Relaxed structures: Pm-3m VIr3(100) on Pm-3m YZn(100)

4 cells of VIr3(100) on 5 of YZn(100), with [001] along [012]; the film is strained by +4.5% and +4.5% in the plane and −2.9% along its normal. The learned potential PET-MAD placed the film on the substrate, for up to three pairs of terminations. DFT then relaxed up to 6 Å on each side of the interface, with the rest of the substrate held and the rest of the film rigid, and the same atoms of each slab alone.

The interface (48 Ir, 16 V, 20 Y and 20 Zn atoms), relaxed in r2SCAN+rVV10:
104
Lattice="3.5529 7.1059 0 -7.1059 3.5529 0 0 0 40.32" pbc="T T F"
Zn -1.776 1.773 6.529
Zn -5.329 5.325 6.529
Zn -1.776 5.325 6.529
Zn 1.777 5.326 6.529
Zn -1.776 8.879 6.529
Y -3.555 3.548 8.132
Y -0.002 3.548 8.132
Y -3.555 7.101 8.132
Y -0.002 7.101 8.132
Y 3.551 7.101 8.132
Zn -1.774 1.778 9.924
Zn -5.327 5.331 9.924
Zn -1.774 5.331 9.924
Zn 1.779 5.331 9.924
Zn -1.774 8.884 9.924
Y 0 0 11.688
Y -3.553 3.553 11.688
Y 0 3.553 11.688
Y -3.553 7.106 11.688
Y 0 7.106 11.688
Zn -1.776 1.776 13.464
Zn -5.329 5.329 13.464
Zn -1.776 5.329 13.464
Zn 1.776 5.329 13.464
Zn -1.776 8.882 13.464
Y 0.001 7.105 15.116
Y -3.533 3.546 15.216
Y -0.017 3.557 15.22
Y -3.554 7.123 15.208
Y -3.553 10.646 15.208
Zn -5.323 5.327 16.833
Zn -1.757 5.413 16.846
Zn -1.8 1.689 16.859
Zn 1.711 5.366 16.86
Zn -1.713 8.854 16.852
Y -0.02 7.105 18.68
Y -0.115 3.281 18.803
Y -6.788 3.459 18.824
Y -3.415 3.827 18.804
Y -3.867 7.202 18.829
Ir -5.306 5.335 20.806
Ir -0.937 0.955 21.018
Ir -4.468 2.628 21.028
Ir 0.965 4.495 21.017
Ir -2.564 6.169 21.009
Ir -3.525 8.889 21.044
Ir -1.752 3.562 21.099
Ir 0.028 7.116 21.227
V -6.213 3.631 22.597
V -4.398 7.046 22.59
V -2.655 1.831 22.732
Ir 0.128 2.67 22.712
Ir -3.629 4.458 22.712
V -0.849 5.297 22.728
Ir 1.874 6.239 22.779
Ir -1.82 7.98 22.78
Ir -0.853 0.905 24.632
Ir -4.401 2.667 24.634
Ir -1.751 3.562 24.601
Ir 0.898 4.458 24.635
Ir -5.304 5.339 24.631
Ir -2.648 6.218 24.634
Ir 0.026 7.115 24.637
Ir -3.526 8.892 24.656
V -2.638 1.785 26.408
Ir 0.026 2.673 26.408
V -6.191 3.562 26.408
Ir -3.527 4.45 26.408
V -0.862 5.338 26.408
Ir 1.803 6.226 26.408
V -4.415 7.114 26.408
Ir -1.75 8.003 26.408
Ir -0.862 0.897 28.252
Ir -4.415 2.673 28.252
Ir -1.75 3.562 28.252
Ir 0.914 4.45 28.252
Ir -5.303 5.338 28.252
Ir -2.638 6.226 28.252
Ir 0.026 7.114 28.252
Ir -3.527 8.891 28.252
V -2.629 1.781 30.001
V -6.181 3.558 30.001
V -0.852 5.334 30.001
V -4.405 7.111 30.001
Ir 0.023 2.674 30.111
Ir -3.53 4.45 30.111
Ir 1.8 6.227 30.111
Ir -1.753 8.003 30.111
Ir -0.869 0.898 31.994
Ir -4.422 2.675 31.994
Ir -1.75 3.556 31.993
Ir 0.907 4.451 31.994
Ir -5.303 5.332 31.993
Ir -2.645 6.228 31.994
Ir 0.026 7.109 31.993
Ir -3.527 8.885 31.993
V -2.651 1.795 33.608
V -6.204 3.571 33.608
V -0.875 5.348 33.608
V -4.428 7.124 33.608
Ir 0.037 2.663 33.763
Ir -3.516 4.439 33.763
Ir 1.813 6.216 33.763
Ir -1.74 7.992 33.763

The strained slab of Pm-3m VIr3(100) alone (48 Ir and 16 V atoms), relaxed in r2SCAN+rVV10:
64
Lattice="3.5529 7.1059 0 -7.1059 3.5529 0 0 0 25.92" pbc="T T F"
Ir -1.726 3.564 6.65
Ir -5.279 5.34 6.65
Ir 0.051 7.117 6.65
Ir -3.502 8.893 6.65
Ir -0.837 0.899 6.65
Ir -4.39 2.676 6.65
Ir 0.939 4.452 6.65
Ir -2.614 6.229 6.65
V -2.614 1.787 8.181
V -6.166 3.564 8.181
V -0.837 5.34 8.181
V -4.39 7.117 8.181
Ir 0.051 2.676 8.322
Ir -3.502 4.452 8.322
Ir 1.827 6.229 8.322
Ir -1.726 8.005 8.322
Ir -0.838 0.9 10.23
Ir -4.391 2.677 10.23
Ir -1.726 3.565 10.23
Ir 0.938 4.453 10.23
Ir -5.279 5.341 10.23
Ir -2.615 6.23 10.23
Ir 0.051 7.118 10.23
Ir -3.502 8.894 10.23
V -2.614 1.788 11.976
Ir 0.051 2.676 11.976
V -6.167 3.564 11.976
Ir -3.502 4.453 11.976
V -0.837 5.341 11.976
Ir 1.827 6.229 11.976
V -4.39 7.117 11.976
Ir -1.726 8.005 11.976
Ir -0.837 0.9 13.82
Ir -4.391 2.676 13.82
Ir -1.726 3.564 13.82
Ir 0.939 4.453 13.82
Ir -5.279 5.341 13.82
Ir -2.614 6.229 13.82
Ir 0.051 7.117 13.82
Ir -3.502 8.894 13.82
V -2.604 1.784 15.569
V -6.157 3.561 15.569
V -0.828 5.337 15.569
V -4.38 7.114 15.569
Ir 0.048 2.677 15.679
Ir -3.505 4.453 15.679
Ir 1.824 6.229 15.679
Ir -1.729 8.006 15.679
Ir -0.844 0.901 17.562
Ir -4.397 2.678 17.562
Ir -1.726 3.559 17.561
Ir 0.932 4.454 17.562
Ir -5.279 5.335 17.561
Ir -2.621 6.231 17.562
Ir 0.051 7.112 17.561
Ir -3.502 8.888 17.561
V -2.627 1.798 19.176
V -6.18 3.574 19.176
V -0.851 5.351 19.176
V -4.403 7.127 19.176
Ir 0.061 2.666 19.331
Ir -3.492 4.442 19.331
Ir 1.838 6.219 19.331
Ir -1.715 7.995 19.331

The interface (48 Ir, 16 V, 20 Y and 20 Zn atoms), relaxed in r2SCAN+rVV10:
104
Lattice="3.5529 7.1059 0 -7.1059 3.5529 0 0 0 40.32" pbc="T T F"
Y -3.556 3.548 6.953
Y -0.003 3.548 6.953
Y -3.556 7.101 6.953
Y -0.003 7.101 6.953
Y 3.55 7.101 6.953
Zn -1.778 1.776 8.584
Zn -5.331 5.329 8.584
Zn -1.778 5.329 8.584
Zn 1.775 5.329 8.584
Zn -1.778 8.882 8.584
Y -0.001 0 10.426
Y -3.553 3.553 10.426
Y 0 3.553 10.426
Y -3.553 7.106 10.426
Y 0 7.106 10.426
Zn -1.776 1.776 12.183
Zn -5.329 5.329 12.183
Zn -1.776 5.329 12.183
Zn 1.776 5.329 12.183
Zn -1.776 8.882 12.183
Y 0 0 13.96
Y -3.553 3.553 13.96
Y 0 3.553 13.96
Y -3.553 7.106 13.96
Y 0 7.106 13.96
Zn -5.25 5.311 15.738
Zn -1.696 5.279 15.714
Zn 1.644 5.361 15.724
Zn -2.016 1.742 15.826
Zn -1.417 8.969 15.962
Y -0.008 0.034 17.02
Y -3.547 7.084 17.223
Y 0.205 3.75 17.814
Y -3.022 3.48 18.004
Y -0.412 6.995 18.05
Zn -1.885 9.392 18.838
Zn -5.55 5.046 18.864
Zn -1.611 1.033 19.009
Zn 2.471 5.451 18.958
Zn -3.299 5.915 19.709
Ir -1.119 4.919 20.151
Ir 1.693 3.565 20.501
Ir -6.966 3.495 20.595
Ir 0.017 8.778 20.581
V -0.726 2.559 20.752
V 0.938 6.166 20.811
V -2.558 8.007 20.809
V -4.435 4.057 20.918
Ir -3.48 6.107 22.329
Ir -2.493 3.448 22.374
Ir -6.157 5.25 22.446
Ir -0.834 6.95 22.378
Ir 1.883 7.931 22.39
Ir -4.391 8.802 22.398
Ir 0.085 4.34 22.489
Ir -1.76 9.586 22.524
Ir -1.769 5.248 24.236
V -0.829 2.503 24.329
V -4.329 4.363 24.348
V 0.995 6.129 24.331
Ir -5.21 7.002 24.251
Ir 0.099 8.768 24.252
Ir -3.516 10.571 24.288
V -2.627 7.822 24.352
Ir -2.59 3.444 26.09
Ir 0.075 4.333 26.09
Ir -6.143 5.221 26.09
Ir -3.478 6.109 26.09
Ir -0.813 6.997 26.09
Ir 1.851 7.886 26.09
Ir -4.366 8.774 26.09
Ir -1.702 9.662 26.09
V -0.813 2.556 27.934
V -4.366 4.333 27.934
Ir -1.702 5.221 27.934
V 0.963 6.109 27.934
Ir -5.255 6.997 27.934
V -2.59 7.886 27.934
Ir 0.075 8.774 27.934
Ir -3.478 10.55 27.934
Ir -2.591 3.445 29.734
Ir 0.073 4.333 29.735
Ir -6.144 5.221 29.734
Ir -3.479 6.109 29.735
Ir -0.814 6.997 29.734
Ir 1.85 7.886 29.735
Ir -4.367 8.774 29.734
Ir -1.703 9.662 29.735
Ir -1.707 5.217 31.616
Ir -5.26 6.993 31.616
Ir 0.069 8.77 31.616
Ir -3.484 10.546 31.616
V -0.794 2.565 31.743
V -4.347 4.342 31.743
V 0.983 6.118 31.743
V -2.57 7.895 31.743
Ir -2.581 3.438 33.321
Ir 0.081 4.343 33.322
Ir -6.133 5.215 33.321
Ir -3.472 6.12 33.322
Ir -0.804 6.991 33.321
Ir 1.857 7.896 33.322
Ir -4.357 8.767 33.321
Ir -1.696 9.673 33.322

The strained slab of Pm-3m VIr3(100) alone (48 Ir and 16 V atoms), relaxed in r2SCAN+rVV10:
64
Lattice="3.5529 7.1059 0 -7.1059 3.5529 0 0 0 25.92" pbc="T T F"
Ir 1.711 3.518 6.669
Ir -1.498 5.124 6.669
Ir -0.065 8.848 6.669
Ir -3.275 10.454 6.669
V -0.687 2.734 6.777
V -4.43 4.133 6.778
V 0.9 5.909 6.778
V -2.464 8.064 6.777
Ir -3.446 6.098 8.23
Ir 1.883 7.875 8.23
Ir -2.558 3.433 8.438
Ir -6.111 5.21 8.439
Ir -0.782 6.986 8.438
Ir -4.335 8.763 8.437
Ir 0.107 4.322 8.534
Ir -1.67 9.65 8.534
V -0.832 2.444 10.33
V -4.284 4.422 10.33
Ir -1.724 5.236 10.288
V 1.045 6.199 10.33
Ir -5.17 6.96 10.288
V -2.609 7.773 10.33
Ir 0.159 8.736 10.288
Ir -3.5 10.566 10.288
Ir -2.559 3.433 12.096
Ir 0.106 4.321 12.096
Ir -6.111 5.21 12.096
Ir -3.447 6.098 12.096
Ir -0.782 6.986 12.096
Ir 1.883 7.874 12.096
Ir -4.335 8.763 12.096
Ir -1.67 9.651 12.096
V -0.782 2.545 13.94
V -4.335 4.321 13.94
Ir -1.67 5.21 13.94
V 0.994 6.098 13.94
Ir -5.223 6.986 13.94
V -2.559 7.874 13.94
Ir 0.106 8.763 13.94
Ir -3.447 10.539 13.94
Ir -2.559 3.433 15.74
Ir 0.105 4.322 15.74
Ir -6.112 5.21 15.74
Ir -3.448 6.098 15.74
Ir -0.783 6.986 15.74
Ir 1.881 7.875 15.74
Ir -4.336 8.763 15.74
Ir -1.672 9.651 15.74
Ir -1.676 5.206 17.622
Ir -5.229 6.982 17.622
Ir 0.1 8.759 17.622
Ir -3.453 10.535 17.622
V -0.762 2.554 17.749
V -4.315 4.33 17.749
V 1.014 6.107 17.749
V -2.539 7.883 17.749
Ir -2.549 3.427 19.327
Ir 0.112 4.332 19.327
Ir -6.102 5.203 19.327
Ir -3.441 6.109 19.327
Ir -0.773 6.98 19.327
Ir 1.888 7.885 19.327
Ir -4.326 8.756 19.327
Ir -1.665 9.661 19.327

The interface (48 Ir, 16 V, 20 Y and 20 Zn atoms), relaxed in r2SCAN+rVV10:
104
Lattice="3.5529 7.1059 0 -7.1059 3.5529 0 0 0 40.32" pbc="T T F"
Y -3.556 3.548 6.905
Y -0.003 3.548 6.905
Y -3.556 7.101 6.905
Y -0.003 7.101 6.905
Y 3.55 7.101 6.905
Zn -1.778 1.776 8.536
Zn -5.331 5.329 8.536
Zn -1.778 5.329 8.536
Zn 1.775 5.329 8.536
Zn -1.778 8.882 8.536
Y -0.001 0 10.378
Y -3.553 3.553 10.378
Y 0 3.553 10.378
Y -3.553 7.106 10.378
Y 0 7.106 10.378
Zn -1.776 1.776 12.136
Zn -5.329 5.329 12.136
Zn -1.776 5.329 12.136
Zn 1.776 5.329 12.136
Zn -1.776 8.882 12.136
Y 0 0 13.912
Y -3.553 3.553 13.912
Y 0 3.553 13.912
Y -3.553 7.106 13.912
Y 0 7.106 13.912
Zn 1.766 5.276 15.699
Zn -1.768 2.031 15.847
Zn -5.426 5.12 15.812
Zn -1.758 9.158 15.757
Zn -1.629 4.782 16.061
Y -3.417 7.003 16.928
Y -0.025 7.139 16.969
Y -3.376 10.384 18.033
Y -0.155 2.936 18.22
Y -3.792 4.087 18.409
Zn -1.254 5.408 18.899
Zn 1.392 5.712 18.949
Zn -2.647 1.583 19.032
Zn -1.835 8.079 19.022
Zn -4.682 6.974 19.261
Ir -5.562 5.129 20.639
Ir -1.025 0.731 20.669
Ir -4.606 2.582 20.737
Ir -1.953 3.444 20.666
Ir -2.865 6.065 20.678
Ir -0.179 6.964 20.696
Ir -3.722 8.784 20.698
Ir 0.616 4.268 20.804
V -3.735 4.367 22.343
Ir -2.816 1.626 22.419
V -0.223 2.44 22.365
Ir -6.428 3.432 22.447
V 1.609 6.141 22.366
Ir -4.63 6.934 22.42
V -1.971 7.813 22.359
Ir -1.145 5.24 22.456
Ir -1.085 0.749 24.32
Ir -4.632 2.521 24.31
Ir -1.968 3.414 24.311
Ir 0.695 4.307 24.306
Ir -5.525 5.196 24.31
Ir -2.868 6.091 24.325
Ir -0.194 6.975 24.326
Ir -3.755 8.741 24.317
Ir -2.86 1.641 26.089
V -0.195 2.529 26.089
Ir -6.413 3.418 26.089
V -3.748 4.306 26.089
Ir -1.083 5.194 26.089
V 1.581 6.082 26.089
Ir -4.636 6.971 26.089
V -1.972 7.859 26.089
Ir -1.083 0.753 27.933
Ir -4.636 2.529 27.933
Ir -1.972 3.418 27.933
Ir 0.693 4.306 27.933
Ir -5.525 5.194 27.933
Ir -2.86 6.082 27.933
Ir -0.195 6.971 27.933
Ir -3.748 8.747 27.933
V -0.185 2.526 29.683
V -3.738 4.302 29.683
V 1.591 6.079 29.683
V -1.962 7.855 29.683
Ir -2.863 1.641 29.793
Ir -6.416 3.418 29.793
Ir -1.086 5.195 29.793
Ir -4.639 6.971 29.793
Ir -1.083 0.747 31.674
Ir -4.636 2.524 31.674
Ir -1.979 3.419 31.676
Ir 0.693 4.3 31.674
Ir -5.532 5.196 31.676
Ir -2.86 6.077 31.674
Ir -0.202 6.972 31.676
Ir -3.755 8.748 31.676
V -0.208 2.539 33.289
V -3.761 4.316 33.289
V 1.568 6.092 33.289
V -1.985 7.869 33.289
Ir -2.849 1.631 33.445
Ir -6.402 3.407 33.445
Ir -1.073 5.184 33.445
Ir -4.626 6.96 33.445
